Relaxed structures from a DFT study of interstitial H in amorphous InGaZnO4 (cooled at 3 K/ps)

They can include metastable forms and reference structures, such as a clean host or a free molecule. Learned potentials proposed many of the starting structures, and made any amorphous part.

A periodic cell (Ga24HIn24O96Zn24, charge +1), relaxed in HSE06:
169
Lattice="12.8984 0 0 0 12.8984 0 0 0 12.8984" pbc="T T T"
Zn 5.829 8.292 0.132
O 9.691 11.943 0.149
Zn 3.291 6.636 0.227
O 1.456 2.907 0.293
Ga 7.857 12.197 0.314
O 11.35 1.388 0.389
O 4.67 2.282 0.386
O 7.704 4.271 0.361
Zn 8.03 6.301 0.415
O 12.676 7.099 0.375
O 11.583 4.037 0.619
O 5.823 12.239 0.57
Ga 10.943 7.693 0.792
O 7.829 1.04 1.044
O 9.764 6.386 1.068
Zn 5.838 4.773 1.2
O 4.838 9.534 1.199
Ga 0.913 12.22 1.339
O 7.637 10.627 1.411
O 3.934 5.077 1.519
O 6.462 6.819 1.493
Zn 10.616 0.007 1.623
In 12.742 2.427 1.577
O 12.106 11.585 1.625
In 3.121 3.122 1.652
O 2.631 7.666 1.709
In 5.785 1.117 1.805
In 8.378 2.841 1.832
O 0.996 5.185 1.883
O 2.369 11.353 1.988
Zn 10.819 5.044 2.133
Zn 3.074 9.525 2.094
Ga 5.913 10.664 2.098
O 10.717 8.912 2.165
O 0.845 0.821 2.439
In 0.67 7.263 2.37
Zn 9.005 9.816 2.367
O 6.463 3.126 2.624
O 3.969 1.514 2.856
Zn 3.451 6.361 2.985
O 9.459 3.997 3.076
O 11.706 6.527 3.119
O 5.315 12.097 3.115
Zn 3.365 12.536 3.087
O 10.229 1.209 3.179
O 0.535 9.151 3.25
O 12.213 3.48 3.307
In 11.774 10.403 3.288
In 6.725 7.55 3.416
O 2.113 3.285 3.526
Ga 0.829 4.576 3.674
O 6.176 9.536 3.735
O 9.787 11.167 3.725
O 8.728 8.344 3.771
O 7.178 0.93 3.912
Ga 10.478 7.583 3.966
O 1.778 6.224 4.126
O 3.258 9.575 4.135
Zn 8.932 0.067 4.203
O 4.771 6.906 4.227
Zn 0.735 0.294 4.275
Ga 11.103 2.4 4.3
Ga 6.367 2.567 4.488
O 7.14 5.859 4.559
In 3.383 2.24 4.811
O 4.901 3.741 4.768
Ga 6.079 12.502 4.792
In 8.787 4.741 4.917
O 12.783 11.459 4.9
O 2.584 0.143 4.951
Ga 4.841 9.639 5.013
In 1.427 9.755 4.999
Ga 5.428 5.451 5.1
O 11.041 9.013 5.131
O 12.411 1.423 5.347
In 8.998 9.93 5.335
O 10.124 6.316 5.364
O 7.619 11.6 5.442
O 5.279 1.219 5.614
O 10.386 3.442 5.666
O 0.268 4.802 5.706
O 4.879 11.381 5.727
O 7.51 3.26 5.794
Ga 1.334 6.364 5.893
O 9.588 0.587 6.096
O 0.662 8.074 6.159
In 11.463 12.514 6.23
Zn 11.338 5.066 6.334
Zn 0.576 2.805 6.415
Ga 3.313 12.072 6.382
O 2.479 2.925 6.547
O 5.123 8.81 6.637
Zn 9.121 2.339 6.692
O 8.036 8.658 6.657
Ga 11.927 8.756 6.766
O 2.208 10.626 6.772
Zn 9.093 7.125 6.935
O 5.229 5.505 6.951
O 10.123 10.947 7.03
O 2.51 6.162 7.277
In 8.261 12.219 7.324
O 8.539 5.377 7.418
Ga 5.271 1.256 7.51
In 6.81 4.211 7.746
In 3.512 4.252 7.742
Ga 6.634 9.1 7.744
O 3.784 0.202 7.82
In 4.287 7.292 7.787
O 10.802 7.762 7.779
O 6.891 0.705 8.117
O 12.531 2.567 8.1
O 5.142 2.988 8.105
O 12.659 9.779 8.157
O 12.142 12.555 8.156
O 8.571 2.909 8.413
O 11.475 5.118 8.362
Ga 1.612 9.915 8.381
O 7.138 10.699 8.466
O 5.984 7.835 8.922
O 2.701 8.411 9.013
In 11.009 10.999 9.034
Ga 12.609 1.067 9.181
Ga 12.678 3.982 9.207
O 1.658 4.309 9.157
Ga 11.401 6.82 9.216
In 9.251 4.727 9.335
O 9.107 12.538 9.307
O 3.996 5.722 9.459
Zn 2.945 12.842 9.542
In 1.998 6.471 9.707
O 2.234 10.994 9.74
In 8.054 1.433 9.8
H 2.061 3.689 9.818
O 7.171 4.949 9.869
O 1.353 0.978 9.951
O 0.078 7.175 10.027
Ga 8.027 11.116 10.008
O 9.91 6.5 10.207
O 9.41 9.952 10.29
O 11.402 1.395 10.521
In 5.945 6.599 10.588
O 3.269 2.847 10.846
In 3.381 9.305 10.935
O 11.905 11.263 10.934
O 4.295 0.201 10.99
O 6.502 2.224 10.983
O 9.038 3.253 10.989
O 12.378 4.155 10.971
Zn 9.14 8.089 11.033
O 5.155 10.192 11.111
Zn 3.78 4.629 11.258
Zn 0.978 11.165 11.27
O 7.28 12.093 11.351
Ga 4.732 1.92 11.485
Ga 7.145 3.891 11.501
Zn 1.734 1.7 11.683
O 2.154 5.74 11.743
Zn 12.897 8.269 11.699
Ga 5.401 11.834 11.72
O 4.391 7.577 11.785
Zn 11.874 0.098 11.897
In 10.881 2.937 11.861
O 5.55 4.929 11.948
O 7.429 7.56 11.85
O 1.53 9.386 11.862
O 10.838 8.631 12.098
Zn 10.462 10.509 12.092
O 0.971 12.744 12.463
In 0.435 5.013 12.758

A periodic cell (Ga24HIn24O96Zn24, charge +1), relaxed in r2SCAN:
169
Lattice="12.8984 0 0 0 12.8984 0 0 0 12.8984" pbc="T T T"
O 9.694 11.972 0.107
O 1.493 2.927 0.218
Zn 3.289 6.606 0.234
Zn 5.844 8.243 0.249
O 7.775 4.261 0.337
Ga 7.85 12.229 0.29
O 11.34 1.408 0.39
O 4.659 2.322 0.422
Zn 8.059 6.286 0.427
O 12.685 7.105 0.368
O 11.586 4.074 0.628
O 5.82 12.267 0.557
Ga 10.949 7.69 0.769
O 7.812 1.08 0.977
Zn 5.863 4.753 1.221
O 9.769 6.399 1.155
O 4.841 9.578 1.185
Ga 0.951 12.293 1.266
O 7.641 10.666 1.401
In 12.763 2.483 1.549
O 6.481 6.797 1.515
O 12.137 11.655 1.55
Zn 10.593 0.021 1.618
O 3.961 5.102 1.567
In 3.089 3.179 1.716
O 2.673 7.693 1.709
In 5.797 1.145 1.836
In 8.461 2.83 1.854
O 1.048 5.156 1.861
O 2.417 11.422 1.889
O 10.754 8.939 2.134
Zn 3.053 9.572 2.067
Ga 5.916 10.682 2.115
Zn 10.856 5.058 2.179
Zn 9.037 9.834 2.292
O 0.908 0.885 2.386
In 0.71 7.286 2.35
O 6.512 3.18 2.589
O 3.979 1.568 2.902
Zn 3.491 6.414 3.004
O 10.115 1.291 3.086
O 11.766 6.544 3.136
O 5.3 12.125 3.11
Zn 3.349 12.584 3.069
O 9.537 3.962 3.18
O 0.596 9.223 3.168
In 11.812 10.457 3.232
O 12.213 3.537 3.284
In 6.746 7.577 3.432
O 2.08 3.298 3.619
O 9.805 11.238 3.635
Ga 0.825 4.635 3.691
O 8.746 8.377 3.711
O 6.191 9.578 3.752
O 7.139 0.976 3.875
Ga 10.511 7.625 3.929
O 1.801 6.275 4.118
O 3.274 9.676 4.11
Zn 8.909 0.098 4.174
Zn 0.738 0.381 4.233
Ga 10.977 2.531 4.212
O 4.782 6.971 4.269
O 7.127 5.784 4.407
Ga 6.374 2.637 4.452
O 4.88 3.753 4.732
O 12.812 11.52 4.848
Ga 6.067 12.524 4.78
O 2.583 0.149 4.93
In 3.366 2.273 4.903
In 8.789 4.81 5.008
Ga 4.838 9.648 5.037
In 1.425 9.784 4.987
Ga 5.425 5.463 5.09
O 11.039 9.089 5.072
O 12.332 1.476 5.24
In 8.997 9.968 5.253
O 10.148 6.405 5.357
O 7.643 11.661 5.388
O 5.288 1.244 5.651
O 10.405 3.499 5.711
O 0.289 4.846 5.693
O 7.489 3.263 5.816
O 4.895 11.418 5.771
Ga 1.39 6.424 5.91
O 9.586 0.632 6.061
O 0.584 8.116 6.073
In 11.491 12.571 6.191
Zn 0.431 2.868 6.328
Zn 11.363 5.161 6.323
Ga 3.284 12.084 6.373
O 8.017 8.704 6.574
Zn 9.13 2.368 6.692
O 2.321 2.616 6.683
O 5.107 8.827 6.657
Ga 11.893 8.82 6.736
O 2.195 10.651 6.786
O 5.449 5.565 6.904
Zn 9.086 7.2 6.945
O 10.163 10.982 6.987
O 8.581 5.414 7.345
O 2.506 6.417 7.298
In 8.331 12.218 7.297
Ga 5.356 1.095 7.49
In 6.807 4.291 7.735
Ga 6.635 9.13 7.718
In 4.395 7.158 7.78
O 10.748 7.879 7.794
O 3.767 0.226 7.854
O 12.455 2.661 8.078
O 12.649 9.823 8.135
O 12.192 12.61 8.137
O 6.959 0.679 8.153
O 5.09 2.822 8.327
O 11.383 5.206 8.335
O 8.526 2.942 8.394
Ga 1.605 9.913 8.398
O 7.169 10.739 8.422
In 2.746 2.866 8.665
O 6.106 7.848 8.907
In 11.035 11.034 9.022
Ga 12.637 1.157 9.117
O 1.509 4.481 9.066
O 2.677 8.504 9.094
H 5.443 2.698 9.242
Ga 12.642 4.113 9.19
Ga 11.369 6.913 9.221
In 9.284 4.754 9.291
O 9.182 12.535 9.311
In 1.999 6.469 9.49
O 4.099 5.937 9.592
Zn 2.999 12.711 9.604
O 1.543 1.278 9.697
In 8.145 1.436 9.836
O 2.097 11.061 9.767
O 7.189 4.97 9.852
O 0.067 7.238 9.996
Ga 8.025 11.134 9.991
O 9.874 6.538 10.205
O 9.39 9.958 10.298
O 11.546 1.428 10.547
In 5.931 6.654 10.609
O 3.416 2.88 10.709
O 6.421 2.302 10.805
O 5.094 10.272 10.945
O 4.263 0.229 11.038
O 9.018 3.175 10.967
O 12.239 4.276 10.952
Zn 9.098 8.109 11.031
In 3.365 9.251 11
O 11.878 11.271 10.955
Zn 3.759 4.738 11.173
Zn 0.918 11.116 11.328
O 7.268 12.155 11.311
Ga 7.144 3.921 11.486
Zn 1.715 1.707 11.632
Ga 4.762 1.92 11.569
O 2.156 5.79 11.719
Zn 0.045 8.245 11.675
Ga 5.386 11.823 11.726
Zn 11.803 0.081 11.92
In 10.874 2.968 11.868
O 4.437 7.625 11.903
O 7.439 7.561 11.9
O 5.549 4.904 11.976
O 1.526 9.41 11.982
O 10.828 8.621 12.079
Zn 10.428 10.486 12.091
O 0.988 12.825 12.36
In 0.445 5.046 12.698

A periodic cell (Ga24HIn24O96Zn24, charge +1), relaxed in HSE06:
169
Lattice="12.8984 0 0 0 12.8984 0 0 0 12.8984" pbc="T T T"
O 9.688 11.968 0.131
O 1.508 2.916 0.237
Zn 3.262 6.617 0.234
Zn 5.832 8.244 0.249
O 7.75 4.271 0.31
Ga 7.847 12.223 0.308
O 11.34 1.424 0.386
O 4.666 2.319 0.414
Zn 8.053 6.302 0.413
O 12.679 7.112 0.375
O 11.604 4.069 0.613
O 5.813 12.274 0.574
Ga 10.947 7.704 0.78
O 7.812 1.079 0.999
O 9.77 6.404 1.119
Zn 5.843 4.775 1.185
O 4.841 9.586 1.194
Ga 0.944 12.293 1.288
O 7.634 10.671 1.422
In 12.766 2.484 1.54
O 6.487 6.809 1.516
Zn 10.605 0.034 1.618
O 3.946 5.093 1.555
O 12.137 11.652 1.576
In 3.104 3.168 1.712
O 2.65 7.694 1.718
In 5.792 1.142 1.833
In 8.415 2.859 1.815
O 1.028 5.17 1.864
O 2.4 11.421 1.918
Zn 10.85 5.062 2.147
O 10.739 8.945 2.146
Zn 3.059 9.57 2.082
Ga 5.915 10.68 2.128
Zn 9.024 9.844 2.331
O 0.884 0.886 2.397
In 0.692 7.288 2.359
O 6.496 3.165 2.587
O 3.982 1.566 2.894
Zn 3.47 6.402 3.001
O 10.168 1.249 3.135
O 9.517 3.962 3.11
O 11.74 6.558 3.114
O 5.305 12.121 3.122
Zn 3.358 12.581 3.08
O 0.568 9.211 3.197
In 11.8 10.453 3.243
O 12.226 3.517 3.283
In 6.739 7.57 3.435
O 2.107 3.312 3.612
Ga 0.83 4.626 3.683
O 8.733 8.377 3.731
O 9.802 11.217 3.676
O 6.17 9.558 3.753
O 7.145 0.964 3.889
Ga 10.497 7.628 3.932
O 1.782 6.268 4.118
O 3.262 9.658 4.131
Zn 8.92 0.097 4.195
Zn 0.737 0.364 4.244
Ga 11.032 2.483 4.227
O 4.788 6.932 4.249
Ga 6.378 2.618 4.449
O 7.138 5.792 4.416
O 4.894 3.734 4.738
Ga 6.075 12.517 4.787
O 2.587 0.159 4.936
In 3.375 2.274 4.896
In 8.801 4.788 4.937
O 12.793 11.514 4.862
Ga 4.832 9.649 5.045
In 1.419 9.779 4.992
Ga 5.439 5.443 5.08
O 11.025 9.075 5.093
O 12.357 1.466 5.277
O 10.135 6.377 5.334
In 9.002 9.966 5.281
O 7.642 11.654 5.415
O 5.29 1.236 5.649
O 10.399 3.49 5.667
O 0.286 4.847 5.698
O 7.5 3.277 5.789
O 4.888 11.414 5.766
Ga 1.386 6.423 5.907
O 9.595 0.624 6.089
O 0.587 8.116 6.072
In 11.489 12.565 6.209
Zn 0.463 2.876 6.343
Zn 11.346 5.141 6.325
Ga 3.285 12.085 6.373
O 8.031 8.712 6.6
Zn 9.127 2.378 6.671
O 2.355 2.619 6.685
O 5.118 8.82 6.656
Ga 11.899 8.807 6.739
O 2.182 10.662 6.778
O 5.457 5.554 6.894
Zn 9.088 7.186 6.921
O 10.157 10.995 7.015
O 2.515 6.447 7.285
In 8.329 12.218 7.314
O 8.593 5.409 7.353
Ga 5.358 1.101 7.485
In 6.828 4.301 7.712
Ga 6.638 9.134 7.726
In 4.413 7.144 7.761
O 10.771 7.834 7.771
O 3.783 0.217 7.851
O 6.961 0.685 8.142
O 12.497 2.662 8.093
O 12.638 9.827 8.129
O 12.179 12.618 8.149
O 5.104 2.827 8.312
O 11.382 5.176 8.347
O 8.521 2.958 8.376
Ga 1.593 9.933 8.395
O 7.177 10.738 8.438
In 2.745 2.868 8.668
O 6.099 7.845 8.9
In 11.04 11.036 9.026
Ga 12.663 1.155 9.12
O 1.526 4.495 9.051
O 2.644 8.522 9.101
H 5.449 2.71 9.223
Ga 12.663 4.115 9.199
Ga 11.371 6.888 9.211
In 9.274 4.765 9.289
O 9.157 12.567 9.334
In 1.996 6.487 9.462
O 4.086 5.978 9.585
Zn 3.029 12.704 9.607
O 1.564 1.284 9.704
O 2.064 11.092 9.748
In 8.148 1.472 9.804
O 7.183 4.975 9.838
O 0.065 7.22 9.985
Ga 8.032 11.146 10
O 9.877 6.538 10.194
O 9.405 9.976 10.284
O 11.59 1.442 10.555
In 5.922 6.667 10.603
O 3.444 2.888 10.686
O 6.443 2.303 10.808
O 9.046 3.193 10.946
O 5.024 10.296 10.949
O 4.278 0.239 11.05
O 12.274 4.269 10.96
Zn 9.109 8.114 11.025
In 3.342 9.232 10.996
O 11.873 11.285 10.95
Zn 3.744 4.754 11.146
Zn 0.916 11.12 11.323
O 7.256 12.09 11.352
Ga 7.133 3.938 11.462
Zn 1.718 1.693 11.646
Ga 4.777 1.931 11.56
O 2.145 5.792 11.719
Zn 0.033 8.229 11.669
Ga 5.375 11.819 11.749
Zn 11.815 0.092 11.924
In 10.895 2.975 11.852
O 5.54 4.917 11.946
O 4.428 7.628 11.904
O 7.432 7.567 11.878
O 1.512 9.405 11.956
O 10.817 8.63 12.091
Zn 10.428 10.5 12.082
O 0.987 12.816 12.382
In 0.447 5.056 12.707

A periodic cell (Ga24HIn24O96Zn24, charge -1), relaxed in r2SCAN:
169
Lattice="12.8984 0 0 0 12.8984 0 0 0 12.8984" pbc="T T T"
Zn 5.897 8.246 0.226
O 9.672 11.908 0.161
O 1.472 2.895 0.274
Zn 3.384 6.51 0.304
Ga 7.843 12.175 0.322
O 11.384 1.357 0.388
O 4.684 2.22 0.424
O 7.796 4.218 0.408
Zn 8.06 6.239 0.443
O 12.69 7.103 0.388
O 11.57 4.032 0.642
O 5.83 12.224 0.584
Ga 10.948 7.671 0.791
O 7.857 1.01 1.056
O 9.783 6.361 1.133
O 4.833 9.502 1.229
Zn 5.892 4.702 1.274
Ga 0.93 12.196 1.314
O 7.607 10.58 1.4
O 6.495 6.758 1.542
Zn 10.595 0.001 1.602
In 12.767 2.426 1.584
O 3.983 5.038 1.619
O 12.101 11.597 1.586
In 3.124 3.099 1.667
O 2.672 7.63 1.725
In 5.821 1.107 1.849
In 8.479 2.784 1.914
O 0.998 5.154 1.881
O 2.391 11.341 1.989
Zn 3.057 9.499 2.117
Ga 5.893 10.641 2.134
Zn 10.846 5.024 2.192
O 10.719 8.91 2.151
Zn 9.007 9.788 2.309
O 0.889 0.808 2.417
In 0.698 7.256 2.377
O 6.521 3.152 2.63
O 3.997 1.532 2.905
Zn 3.486 6.361 3.044
O 10.134 1.287 3.099
O 11.728 6.53 3.145
O 5.275 12.086 3.117
Zn 3.33 12.578 3.078
O 9.518 3.975 3.215
O 0.562 9.2 3.168
O 12.2 3.5 3.303
In 11.756 10.416 3.258
In 6.732 7.541 3.45
O 2.07 3.25 3.538
O 9.742 11.21 3.646
Ga 0.825 4.583 3.693
O 8.725 8.337 3.74
O 6.178 9.541 3.781
O 7.119 0.939 3.874
Ga 10.48 7.581 3.976
O 1.789 6.225 4.102
Zn 8.877 0.076 4.152
O 3.252 9.511 4.157
Zn 0.707 0.344 4.266
Ga 11.006 2.487 4.276
O 4.787 6.937 4.289
Ga 6.36 2.598 4.498
O 7.137 5.823 4.552
O 4.888 3.764 4.743
O 12.743 11.502 4.838
Ga 6.014 12.508 4.798
O 2.559 0.187 4.932
In 3.369 2.27 4.857
In 1.393 9.754 4.981
In 8.786 4.772 5.06
O 10.988 9.066 5.086
Ga 4.824 9.604 5.065
Ga 5.425 5.461 5.166
O 12.348 1.459 5.3
In 8.943 9.955 5.281
O 10.155 6.361 5.415
O 7.561 11.621 5.402
O 5.271 1.221 5.644
O 0.284 4.819 5.704
O 4.822 11.376 5.729
O 7.501 3.225 5.83
O 10.412 3.472 5.752
Ga 1.384 6.385 5.895
O 9.533 0.624 6.009
O 0.498 8.02 5.965
In 11.412 12.517 6.181
Zn 0.528 2.821 6.403
Zn 11.38 5.111 6.394
Ga 3.264 12.108 6.371
O 2.433 2.885 6.594
O 8.049 8.645 6.62
Zn 9.127 2.333 6.719
O 5.149 8.813 6.699
Ga 11.861 8.768 6.727
O 2.079 10.751 6.707
O 5.344 5.482 6.996
Zn 9.094 7.131 7.008
O 9.987 11.009 6.958
O 2.745 6.2 7.055
In 8.207 12.244 7.294
O 8.549 5.354 7.407
Ga 5.244 1.248 7.55
O 3.76 0.186 7.84
In 6.787 4.179 7.833
O 10.793 7.788 7.828
Ga 6.682 9.065 7.766
In 3.383 4.221 7.893
In 4.417 7.223 7.878
O 12.429 10.048 7.929
O 12.54 2.651 8.122
O 5.09 2.966 8.134
H 1.455 8.433 8.131
O 12 12.691 8.126
O 6.872 0.703 8.166
Ga 1.42 9.955 8.282
O 8.582 2.881 8.437
O 11.414 5.144 8.417
O 7.101 10.704 8.456
O 1.56 4.701 8.949
O 6.242 7.711 8.924
In 10.915 11.093 9.011
Ga 12.572 1.143 9.169
Ga 12.791 4.098 9.201
In 9.301 4.706 9.342
Ga 11.409 6.857 9.281
O 9.104 12.494 9.302
O 3.245 8.114 9.401
O 4.137 5.542 9.513
Zn 2.902 12.781 9.548
O 2.163 10.933 9.668
In 2.043 6.507 9.822
O 1.304 0.917 9.95
In 8.098 1.402 9.857
O 7.217 4.9 9.928
Ga 7.981 11.087 10.009
O 0.058 7.235 10.134
O 9.9 6.503 10.253
O 9.364 9.931 10.315
O 11.351 1.365 10.527
In 5.935 6.535 10.639
O 3.332 2.723 10.848
O 11.898 11.248 10.916
O 4.29 0.116 10.983
O 6.531 2.162 11.041
O 9.045 3.202 11.009
O 12.405 4.134 10.982
Zn 9.107 8.081 11.053
In 3.454 9.239 11.104
Zn 3.782 4.514 11.21
O 5.255 10.128 11.163
Zn 0.993 11.153 11.227
O 7.287 12.123 11.342
Ga 4.763 1.829 11.525
Zn 1.751 1.764 11.605
Ga 7.169 3.841 11.56
Ga 5.416 11.793 11.736
O 2.22 5.687 11.817
Zn 0.023 8.333 11.752
Zn 11.943 0.091 11.878
In 10.899 2.925 11.871
O 7.455 7.512 11.918
O 5.564 4.831 12.03
O 4.491 7.504 11.95
O 1.567 9.434 11.979
O 10.835 8.63 12.111
Zn 10.459 10.504 12.081
O 1.001 12.722 12.442
In 0.444 5.008 12.746

A periodic cell (Ga24HIn24O96Zn24, charge -1), relaxed in HSE06:
169
Lattice="12.8984 0 0 0 12.8984 0 0 0 12.8984" pbc="T T T"
Zn 5.88 8.252 0.217
O 9.664 11.894 0.193
O 1.48 2.886 0.292
Zn 3.359 6.512 0.305
Ga 7.84 12.166 0.344
O 11.382 1.37 0.383
O 4.703 2.213 0.427
O 7.782 4.222 0.388
Zn 8.054 6.252 0.435
O 12.684 7.11 0.391
O 11.582 4.024 0.626
O 5.827 12.229 0.603
Ga 10.95 7.688 0.804
O 7.856 1.008 1.077
O 9.786 6.37 1.092
Zn 5.879 4.715 1.248
O 4.836 9.499 1.259
Ga 0.924 12.195 1.333
O 7.597 10.585 1.428
O 6.5 6.771 1.544
Zn 10.605 0.012 1.602
In 12.767 2.423 1.574
O 3.971 5.029 1.605
O 12.102 11.596 1.614
In 3.137 3.09 1.656
O 2.649 7.631 1.733
In 5.823 1.101 1.856
In 8.445 2.801 1.886
O 0.972 5.17 1.88
O 2.378 11.342 2.018
Zn 3.063 9.496 2.142
Zn 10.838 5.034 2.157
O 10.706 8.92 2.163
Ga 5.892 10.638 2.159
Zn 8.997 9.805 2.35
O 0.866 0.81 2.425
In 0.682 7.262 2.384
O 6.513 3.141 2.629
O 4.003 1.538 2.895
Zn 3.465 6.349 3.041
O 10.163 1.264 3.134
O 9.494 3.99 3.148
O 11.701 6.549 3.12
O 5.28 12.087 3.132
Zn 3.337 12.584 3.083
O 0.539 9.193 3.199
O 12.208 3.481 3.296
In 11.746 10.416 3.272
O 2.092 3.27 3.519
In 6.722 7.542 3.451
Ga 0.824 4.576 3.679
O 9.738 11.195 3.69
O 8.712 8.343 3.76
O 6.16 9.53 3.798
O 7.124 0.932 3.888
Ga 10.466 7.589 3.979
O 1.767 6.218 4.096
Zn 8.887 0.08 4.176
O 3.24 9.499 4.189
Zn 0.702 0.33 4.274
Ga 11.05 2.45 4.286
O 4.79 6.911 4.265
Ga 6.362 2.59 4.495
O 7.146 5.844 4.564
O 4.903 3.764 4.747
In 3.377 2.29 4.837
O 12.71 11.506 4.848
Ga 6.021 12.508 4.81
O 2.564 0.225 4.921
In 8.789 4.759 4.99
In 1.386 9.75 4.994
O 10.975 9.054 5.109
Ga 4.816 9.614 5.083
Ga 5.436 5.462 5.165
O 12.363 1.453 5.327
In 8.947 9.955 5.314
O 10.136 6.338 5.388
O 7.557 11.615 5.433
O 5.273 1.224 5.638
O 10.4 3.467 5.706
O 0.274 4.818 5.702
O 4.807 11.387 5.73
O 7.508 3.246 5.804
Ga 1.379 6.377 5.888
O 9.536 0.616 6.043
O 0.499 8.015 5.963
In 11.409 12.519 6.2
Zn 0.554 2.832 6.415
Zn 11.36 5.098 6.388
Ga 3.26 12.148 6.358
O 2.46 2.905 6.574
O 8.05 8.656 6.65
Zn 9.116 2.35 6.697
O 5.138 8.82 6.715
Ga 11.869 8.752 6.735
O 2.021 10.843 6.672
O 5.35 5.504 6.991
O 2.754 6.193 7.028
Zn 9.088 7.12 6.979
O 9.991 11.015 6.989
In 8.207 12.238 7.313
O 8.551 5.353 7.417
Ga 5.25 1.268 7.538
O 3.768 0.209 7.832
In 6.792 4.207 7.816
O 10.81 7.734 7.796
Ga 6.671 9.066 7.782
In 3.396 4.237 7.871
In 4.392 7.23 7.882
H 1.619 8.501 7.984
O 12.43 9.998 7.974
O 12.577 2.632 8.133
O 5.107 2.989 8.106
O 12.009 12.672 8.135
O 6.872 0.708 8.151
Ga 1.431 9.995 8.249
O 8.573 2.898 8.422
O 11.411 5.112 8.421
O 7.109 10.698 8.478
O 1.56 4.696 8.926
O 6.199 7.72 8.935
In 10.924 11.086 9.019
Ga 12.6 1.123 9.171
Ga 12.797 4.084 9.203
In 9.29 4.717 9.339
Ga 11.413 6.831 9.264
O 9.085 12.52 9.321
O 3.211 8.071 9.42
O 4.129 5.53 9.501
Zn 2.932 12.774 9.548
O 2.164 10.937 9.655
In 8.091 1.433 9.819
In 2.03 6.47 9.836
O 7.213 4.906 9.922
O 1.319 0.892 9.965
Ga 7.996 11.096 10.019
O 0.061 7.24 10.098
O 9.906 6.505 10.236
O 9.384 9.945 10.302
O 11.392 1.379 10.528
In 5.927 6.536 10.639
O 3.355 2.7 10.868
O 11.897 11.264 10.915
O 4.318 0.106 10.993
O 6.553 2.158 11.038
O 9.068 3.218 10.991
O 12.424 4.141 10.983
Zn 9.122 8.081 11.053
In 3.427 9.21 11.096
Zn 3.784 4.501 11.192
O 5.201 10.112 11.206
Zn 0.995 11.155 11.219
O 7.278 12.055 11.383
Ga 4.79 1.813 11.536
Ga 7.17 3.847 11.542
Zn 1.775 1.751 11.617
Zn 0.007 8.317 11.737
O 2.208 5.668 11.819
Ga 5.411 11.769 11.766
Zn 11.966 0.105 11.881
In 10.915 2.931 11.852
O 7.45 7.514 11.898
O 1.552 9.424 11.949
O 5.564 4.829 12.01
O 4.481 7.489 11.951
O 10.828 8.64 12.124
Zn 10.464 10.52 12.076
O 1.006 12.708 12.462
In 0.44 5.009 12.756
